Relaxed structures: amorphous Si62Al30Y8 oxynitride with 45% N

A learned potential made each cell by melting and quenching, and DFT then relaxed it at 0 K.

A cell of the glass, with its volume free (Al12N27O32Si25Y3), relaxed in r2SCAN+rVV10:
99
Lattice="10.4633 0 0 0 10.4633 0 0 0 10.4633" pbc="T T T"
O 6.244 9.894 0.131
Al 1.676 1.821 0.154
N 9.129 6.231 0.152
O 9.491 9.193 0.161
O 0.062 1.183 0.295
N 7.117 3.979 0.291
O 4.024 8.715 0.414
Si 6.837 0.878 0.559
N 3.132 2.989 0.826
Si 2.556 4.655 0.866
O 5.472 1.768 1.033
Si 9.87 4.879 0.961
Si 9.604 0.122 1.052
Al 9.4 7.727 1.197
O 0.988 4.646 1.331
N 3.508 5.959 1.476
O 0.625 7.404 1.527
O 2.345 0.749 1.604
N 8.08 0.649 1.695
Si 7.216 4.185 1.969
Al 3.9 1.651 2.07
Si 4.186 8.856 2.127
O 5.951 5.115 2.334
O 0.056 10.069 2.307
N 8.913 4.576 2.427
N 5.348 7.755 2.635
O 4.613 10.385 2.57
Si 4.704 6.127 2.672
O 8.543 7.985 2.749
N 2.589 8.775 2.748
Si 1.617 10.222 2.738
O 7.087 2.844 2.876
Si 1.373 7.534 2.942
Si 7.85 1.42 3.253
O 1.669 6.066 3.54
Al 6.945 7.772 3.563
N 9.432 1.889 3.742
O 4.142 1.991 3.837
Si 9.422 3.582 3.788
O 1.514 0.62 4.111
O 0.531 8.287 4.074
Al 5.117 0.465 4.22
O 0.505 3.871 4.187
N 4.149 5.887 4.284
N 6.87 0.7 4.352
Al 9.351 8.673 4.383
N 6.95 6.202 4.534
Si 0.045 1.009 4.807
Si 2.564 5.723 4.836
Si 8.382 5.703 5.026
O 7.653 8.619 4.968
N 8.583 4.088 5.235
O 9.66 10.188 5.21
Al 3.821 2.911 5.306
Al 5.509 5.678 5.477
O 9.616 6.657 5.458
O 5.082 9.721 5.52
N 2.546 4.146 5.608
Si 0.954 3.584 5.731
Al 6.954 10.008 5.755
O 5.197 3.956 5.998
N 0.58 1.98 6.149
N 1.974 6.671 6.197
Y 3.644 8.412 6.621
Si 0.352 6.306 6.671
N 4.017 1.881 6.836
O 0.269 4.638 6.81
N 6.941 2.318 7.042
Al 8.32 3.536 6.954
N 5.13 6.649 6.958
Si 5.394 2.823 7.265
O 7.53 10.238 7.394
O 2.547 9.999 7.555
Si 0.289 1.517 7.844
Y 3.313 5.293 7.811
Si 3.088 1.008 8.015
Si 7.807 1.219 8.013
O 10.381 10.426 8.028
N 9.237 2.354 8.096
N 10.173 6.894 8.099
Si 5.926 7.23 8.336
N 7.886 4.706 8.483
O 7.55 7.334 8.458
O 5.22 8.758 8.485
N 1.755 1.887 8.727
N 5.107 3.63 8.778
O 2.835 7.49 8.8
Si 8.774 6.307 8.92
Y 0.8 8.743 8.89
N 4.15 0.74 9.378
Si 6.273 4.751 9.486
Si 8.368 3.18 9.631
N 5.397 6.223 9.621
N 7.518 1.609 9.665
O 2.598 5.177 9.783
Si 4.866 9.714 9.767
Al 4.54 2.448 10.092
Al 3.672 6.793 10.252
O 9.727 3.609 10.397

A cell of the glass, with its volume free (Al12N27O34Si26Y3), relaxed in r2SCAN+rVV10:
102
Lattice="10.6116 0 0 0 10.6116 0 0 0 10.6116" pbc="T T T"
N 5.11 3.988 0.021
Al 8.471 4.521 0.093
Al 3.941 5.501 0.133
O 2.542 10.316 0.196
O 3.938 1.774 0.723
O 8.065 6.132 0.914
Si 8.665 9.398 0.957
Si 3.706 0.27 1.137
Si 5.145 2.767 1.149
Si 0.589 3.538 1.089
Al 6.635 7.208 1.133
O 5.143 9.956 1.091
N 6.676 2.013 1.242
O 2.968 6.385 1.22
O 0.097 7.328 1.249
O 10.084 10.136 1.164
O 0.764 1.928 1.416
N 9.731 4.352 1.591
Al 9.571 6.187 1.924
O 1.7 4.234 2.098
Si 10.488 0.762 2.153
N 7.737 8.572 2.195
N 5.296 7.658 2.356
Al 3.409 7.236 2.623
O 3.399 0.19 2.719
N 9.075 1.416 2.664
O 4.878 3.108 2.717
Si 7.427 1.596 2.753
O 6.279 5.219 2.791
Al 5.866 9.396 2.819
Al 9.22 3.235 3.109
O 0.827 0.046 3.24
O 6.596 0.364 3.364
O 2.476 8.505 3.446
Si 6.045 3.814 3.606
Si 5.642 6.508 3.57
Si 2.265 10.08 3.646
N 7.491 3.041 3.66
Si 1.473 4.048 3.713
N 9.244 6.559 3.655
O 0.126 3.227 3.921
N 4.033 6.145 4.028
Si 8.096 7.805 3.978
N 2.795 3.457 4.519
O 5.301 9.273 4.475
O 1.059 5.533 4.576
N 6.758 6.923 4.786
Si 10.029 5.86 4.943
Si 3.798 4.753 4.991
N 8.599 9.021 5.02
O 2.355 0.06 5.227
N 5.385 4.035 5.2
Y 6.779 10.465 5.618
Al 2.533 2.026 5.698
N 9.361 4.611 5.851
O 10.491 7.109 5.997
Y 4.588 7.86 5.988
Al 1.639 6.375 6.277
Si 9.561 8.553 6.315
N 6.946 2.15 6.431
O 1.006 2.53 6.393
N 3.249 5.479 6.416
O 2.357 8.006 6.444
Si 5.376 2.788 6.515
Y 7.165 5.176 6.536
N 4.093 1.701 6.622
Al 1.747 9.631 6.591
Si 10.43 3.585 6.748
O 0.059 9.627 6.761
O 5.25 9.651 7.006
O 0.81 4.88 7.479
O 8.644 8.102 7.586
O 8.094 0.171 7.841
Al 4.304 0.269 7.777
Si 7.905 1.836 7.772
N 5.234 3.97 7.79
Si 4.121 5.331 7.832
N 5.372 6.567 7.768
N 9.487 2.667 7.874
O 2.52 10.367 8.08
Al 8.184 9.251 8.827
N 6.889 2.263 9.137
Si 1.329 5.058 9.071
N 2.998 5.385 9.133
N 7.311 5.143 9.173
Si 6.276 6.696 9.177
Si 6.108 3.795 9.255
O 5.014 0.105 9.37
O 0.53 0.92 9.373
Si 10.322 2.369 9.38
O 0.343 6.33 9.489
O 1.01 8.823 9.547
Si 1.601 10.327 9.492
N 6.685 8.336 9.664
N 0.783 3.671 9.954
O 9.212 8.469 10.205
Si 6.008 9.818 10.222
Si 0.118 7.709 10.31
Si 7.649 1.635 10.538
N 9.074 2.519 10.503
O 5.408 6.518 10.567
N 7.642 10.466 10.557

A cell of the glass, with its volume free (Al12N26O33Si24Y4), relaxed in r2SCAN+rVV10:
99
Lattice="10.5384 0 0 0 10.5384 0 0 0 10.5384" pbc="T T T"
N 5.672 2.005 0.23
Si 3.972 2.068 0.222
Al 9.33 3.873 0.154
Al 4.963 8.798 0.285
N 8.568 7.95 0.354
Si 0.222 1.039 0.521
O 5.681 7.245 0.552
Si 6.648 3.388 0.662
N 0.415 6.351 0.721
O 3.468 6.108 0.757
Si 8.702 9.569 0.826
O 7.394 0.008 0.922
O 8.693 5.231 1.107
N 10.003 2.393 1.21
Si 3.009 0.119 1.335
Si 9.367 6.661 1.278
N 1.309 0.017 1.489
Si 5.027 6.119 1.514
N 5.739 4.553 1.639
Al 1.92 6.272 1.716
N 3.581 1.647 1.847
N 4.197 9.499 1.807
N 7.531 2.812 2.215
O 9.629 9.574 2.169
Y 5.888 0.894 2.544
N 1.748 7.951 2.487
Si 0.69 9.336 2.547
Si 9.276 2.655 2.721
O 2.095 4.819 2.656
O 9.198 7.136 2.84
Si 6.467 3.87 3.096
N 4.947 6.814 3.069
Si 4.688 8.53 3.194
O 6.135 9.405 3.401
N 9.795 4.062 3.576
O 9.522 1.414 3.808
O 5.428 2.822 3.812
Al 0.978 4.659 3.926
Y 3.343 2.327 3.994
Si 2.031 8.051 4.166
N 7.104 4.818 4.327
Si 8.661 7.288 4.33
N 0.92 9.416 4.289
O 4.348 0.528 4.642
Al 5.928 6.267 4.583
N 3.616 8.58 4.575
O 1.383 6.514 4.703
O 7.109 7.556 4.653
Si 8.731 4.438 4.897
O 8.957 8.868 4.906
Al 7.146 9.477 4.897
O 1.859 3.573 5.021
O 7.497 0.734 5.154
N 9.28 6.081 5.305
Si 9.043 1.404 5.419
Si 10.419 9.417 5.637
Si 4.185 9.813 5.701
N 8.97 3.025 5.99
Si 0.25 6.456 5.975
O 5.816 9.398 6.022
O 5.203 6.419 6.15
O 3.797 2.503 6.267
N 9.903 0.277 6.476
Si 2.545 3.504 6.525
N 0.421 8.043 6.549
Y 6.088 2.179 6.635
O 0.617 5.099 6.694
O 3.259 4.864 6.997
Si 4.772 5.354 7.318
N 3.672 9.793 7.272
O 1.402 2.901 7.519
Al 10.095 3.91 7.461
N 5.949 4.226 7.676
O 8.634 4.793 7.701
Y 5.514 8.361 7.899
O 7.022 1.204 8.229
Si 0.746 7.876 8.264
O 8.393 9.044 8.389
Al 9.828 10.199 8.355
Si 7.303 4.807 8.543
O 4.605 6.389 8.568
N 0.949 9.46 8.748
N 1.775 6.607 8.82
O 7.212 6.575 8.795
N 9.912 6.93 8.76
Al 2.727 9.867 8.795
Si 8.456 7.599 9.184
Al 1.55 3.043 9.283
N 0.125 4.208 9.409
Si 0.436 5.901 9.612
Al 3.32 6.777 9.632
O 5.877 9.651 9.632
O 0.953 1.496 9.719
O 3.588 8.514 9.725
Al 6.632 0.676 9.816
O 3.174 3.186 9.931
N 7.623 3.787 9.909
O 3.375 0.493 10.207
O 9.591 0.023 10.294

A cell of the glass, with its volume free (Al12N27O32Si25Y3), relaxed in r2SCAN+rVV10:
99
Lattice="10.5589 0 0 0 10.5589 0 0 0 10.5589" pbc="T T T"
O 8.843 0.583 0.024
O 6.239 0.511 0.219
Al 3.517 2.135 0.196
N 2.011 3.205 0.277
Si 7.428 4.545 0.254
Al 5.28 6.711 0.264
O 4.759 9.126 0.427
N 1.96 6.01 0.508
Si 6.634 2.014 0.618
O 8.855 4.975 0.753
N 6.044 5.141 0.931
O 10.104 2.648 0.988
O 5.157 2.61 1.161
O 1.921 8.561 1.173
Si 5.922 9.847 1.302
O 3.108 0.93 1.389
Si 9.168 1.291 1.425
Si 2.12 4.493 1.354
O 4.195 7.037 1.605
Al 0.329 9.45 1.575
Si 2.602 7.127 1.684
O 9.765 8.14 1.695
O 7.219 8.971 1.734
N 7.694 2.016 1.998
Si 5.153 4.124 1.96
Al 9.824 4.165 2.019
O 3.574 4.397 2.115
N 10.034 0.277 2.502
Si 8.359 8.094 2.457
N 0.95 4.546 2.615
O 5.441 10.46 2.697
Al 3.794 0.423 2.843
O 7.9 6.595 2.83
N 2.063 7.053 3.333
Si 7.383 3.005 3.421
N 5.867 3.773 3.429
N 8.716 4.046 3.477
Si 1.212 5.63 3.911
Si 8.551 5.633 4.049
N 3.062 9.686 3.962
Si 9.736 10.163 4.02
N 8.588 8.777 4.116
N 10.179 6.264 4.364
Si 2.038 8.428 4.382
O 3.965 1.412 4.51
N 0.435 9.094 4.514
O 7.174 2.124 4.826
Si 9.89 7.824 4.971
O 9.493 0.814 5.135
N 2.291 5.106 5.238
Si 3.609 0.005 5.283
N 7.571 6.062 5.328
Y 5.006 3.243 5.39
Y 6.678 8.247 5.456
Si 8.072 1.277 5.971
N 2.204 7.921 6.041
O 4.874 9.853 6.033
N 7.367 10.343 6.302
Si 2.741 6.364 6.405
O 2.52 0.17 6.505
N 0.381 3.432 6.509
O 4.388 6.417 6.505
O 9.578 7.703 6.579
Y 0.588 1.322 6.71
Si 1.821 4.172 6.667
Si 7.525 5.606 6.934
O 3.08 2.916 6.981
Si 5.954 0.015 7.164
N 8.375 2.301 7.271
N 6.133 4.534 7.335
Al 1.969 9.225 7.311
N 5.47 1.688 7.377
N 6.718 7.058 7.567
N 2.102 5.495 7.742
Al 9.706 3.567 7.843
O 8.75 5.07 7.812
Si 5.291 6.003 7.825
N 0.247 9.768 7.857
Si 9.932 8.337 8.027
Al 6.829 2.927 8.118
Si 4.027 2.176 8.194
N 5.834 9.509 8.474
Si 6.953 8.233 8.83
O 8.551 8.691 8.795
N 0.177 1.875 8.889
O 2.826 8.886 8.862
O 0.418 7.418 9.05
O 3.554 0.877 9.167
O 4.595 6.301 9.223
Al 1.24 5.736 9.347
Al 10.07 0.26 9.355
O 4.278 3.176 9.393
O 0.09 4.352 9.39
Al 4.298 9.786 9.447
N 7.229 3.087 9.961
Al 1.5 8.598 9.978
Si 0.541 2.919 10.122
O 6.754 7.472 10.222
O 0.528 9.951 10.473

A cell of the glass, with its volume free (Al12N27O32Si25Y3), relaxed in r2SCAN+rVV10:
99
Lattice="10.6859 0 0 0 10.6859 0 0 0 10.6859" pbc="T T T"
Al 6.969 2.11 0.15
N 6.45 9.402 0.183
Y 3.321 2.012 0.628
N 1 0.872 0.66
Y 0.294 7.347 0.826
N 8.819 8.036 0.753
Al 0.483 2.69 0.856
N 4.059 7.699 0.859
O 3.692 4.964 0.993
O 7.955 3.206 1.133
O 6.637 1.052 1.443
Si 6.456 10.18 1.638
Y 5.71 4.289 2.05
N 1.833 3.264 2.133
O 6.467 6.356 2.073
Si 0.949 10.535 2.056
O 10.435 9.392 2.207
O 4.538 2.171 2.32
Si 8.883 8.706 2.309
O 10.166 2.875 2.385
Al 2.676 4.86 2.485
O 1.535 6.308 2.512
Si 3.805 8.591 2.476
Si 8.575 3.218 2.629
N 2.435 9.749 2.589
N 5.148 9.688 2.691
N 7.641 9.716 2.852
Si 7.575 6.272 3.205
N 8.97 7.312 3.349
Si 0.882 2.572 3.399
N 8.067 4.624 3.353
O 4.144 4.897 3.449
N 0.949 0.88 3.473
O 8.252 2.073 3.734
Si 4.864 1.718 3.825
N 3.529 7.559 3.829
Si 1.896 6.973 4.014
Si 6.319 9.877 3.987
Si 2.312 0.003 4.106
O 5.744 3.087 4.247
O 3.481 1.137 4.409
N 6.125 0.775 4.6
Al 4.628 6.115 4.631
Si 7.061 2.204 4.835
O 0.768 3.284 4.849
N 6.715 6.261 4.814
N 0.598 7.881 4.789
O 2.014 5.661 4.941
Si 9.689 7.216 4.942
Al 8.036 4.822 5.218
O 6.113 8.853 5.179
O 9.522 5.693 5.503
N 2.172 10.024 5.638
Si 6.898 7.624 5.865
N 8.565 8.072 6.029
N 7.596 3.235 6.091
Si 1.255 8.7 6.203
O 4.285 5.737 6.289
Si 1.204 3.238 6.441
O 2.452 2.272 6.577
Al 2.604 5.962 6.581
Al 2.731 0.602 6.838
O 8.491 0.099 7.003
O 10.663 9.3 7.056
N 2.006 7.571 7.223
Si 9.059 9.208 7.17
O 10.577 2.732 7.253
O 6.116 7.475 7.256
O 1.642 4.595 7.369
O 4.483 0.276 7.506
Si 7.201 3.602 7.678
O 6.928 5.173 7.945
O 5.657 2.98 8.061
N 2.148 0.096 8.529
Al 5.559 1.242 8.548
Si 5.969 6.404 8.471
Si 8.393 0.246 8.657
O 8.465 3.301 8.684
Si 9.986 2.701 8.759
N 8.519 9.217 8.846
Si 3.689 10.333 8.906
Al 1.779 7.779 8.978
O 9.87 1.012 9.134
Al 1.681 4.454 9.228
N 4.554 5.775 9.242
O 4.193 8.827 9.238
N 7.167 1.118 9.294
Al 4.686 3.959 9.297
O 3.059 3.357 9.519
Al 0.783 10.583 9.724
N 6.548 7.272 9.785
O 4.465 0.699 9.92
N 0.251 3.473 9.914
N 1.934 6.178 9.989
N 0.87 8.822 10.107
Si 7.765 8.424 10.206
Si 5.275 8.272 10.438
Si 3.547 6.223 10.637
O 5.547 3.199 10.657

A cell of the glass, with its volume free (Al13N28O34Si26Y3), relaxed in r2SCAN+rVV10:
104
Lattice="10.7841 0 0 0 10.7841 0 0 0 10.7841" pbc="T T T"
Al 8.6 0.131 0.004
Si 0.118 6.165 0.022
O 10.427 0.124 0.344
Al 5.98 1.38 0.437
Si 9.251 3.853 0.466
N 7.94 4.927 0.62
O 4.884 2.787 0.692
Si 5.138 6.908 0.711
N 10.72 4.638 0.821
Al 1.167 0.926 1.025
N 2.762 4.242 0.995
N 5.402 8.647 0.962
O 0.641 7.175 1.2
O 9.106 2.563 1.432
O 8.23 10.442 1.651
O 5.718 0.376 1.84
Si 1.216 4.08 1.843
N 5.465 5.678 1.871
Al 4.601 4.051 2.063
N 0.843 2.459 2.244
Si 7.101 5.146 2.165
Y 10.108 9.621 2.307
Si 5.133 9.708 2.259
N 1.367 10.497 2.366
O 6.858 3.534 2.561
Si 9.945 2.36 2.806
Si 0.936 6.826 2.772
O 3.732 9.798 2.996
O 2.204 7.765 3.094
N 1.302 5.214 3.172
Si 2.218 9.382 3.224
Al 7.438 10.521 3.195
O 9.936 0.893 3.483
N 7.946 5.826 3.475
O 10.421 7.472 3.493
O 6.001 9.454 3.647
N 4.692 3.163 3.733
O 6.958 1.219 3.921
Si 6.35 2.695 3.915
O 9.631 3.464 3.92
Al 8.729 7.356 4.01
N 8.551 9.224 3.972
Y 1.246 1.253 4.348
O 2.298 3.21 4.738
Al 8.382 4.448 4.671
Si 1.794 4.845 4.794
N 1.638 9.697 4.854
Si 3.875 3.74 5.089
N 7 3.398 5.305
N 3.366 5.359 5.315
Al 5.403 9.626 5.373
N 3.971 0.28 5.729
Si 8.421 9.278 5.657
O 0.735 4.932 5.94
O 8.617 7.596 5.863
N 4.061 8.457 5.893
Si 2.973 9.72 6.032
Si 0.54 9.224 6.139
O 6.959 9.636 6.186
O 0.221 1.784 6.319
O 8.861 4.89 6.296
N 9.809 10.064 6.349
Al 3.824 6.741 6.518
O 0.577 7.668 6.487
O 4.285 3.068 6.587
O 6.11 1.29 6.799
Si 7.132 2.58 6.768
Si 4.51 1.374 6.873
Al 8.885 6.409 7.114
Si 9.96 0.84 7.175
O 1.701 9.917 7.192
Y 10.465 3.846 7.367
N 8.634 1.956 7.503
N 5.151 6.007 7.598
O 2.603 7.201 7.901
O 10.33 6.044 7.987
Al 5.022 4.253 8.119
N 6.686 3.427 8.238
Si 0.891 7.03 8.155
O 3.798 1.2 8.312
O 7.734 6.577 8.466
O 10.634 0.469 8.599
Si 5.996 7.007 8.64
N 5.251 8.546 8.844
O 0.349 8.336 8.976
Al 0.964 9.939 8.986
Si 7.915 2.561 9.063
Al 3.443 8.126 9.298
N 3.653 4.095 9.385
O 9.248 3.506 9.599
N 1.297 5.873 9.621
Si 3.468 0.369 9.705
N 2.634 9.735 9.702
O 7.532 9.648 10.048
O 5.085 0.116 10.192
Si 2.842 5.403 10.231
Si 7.932 6.195 10.215
Si 5.956 9.365 10.173
N 7.535 1.574 10.329
N 6.351 6.682 10.305
O 9.43 6.785 10.419
N 3.665 6.808 10.636
N 2.607 1.509 10.68
Si 3.397 3.009 10.681
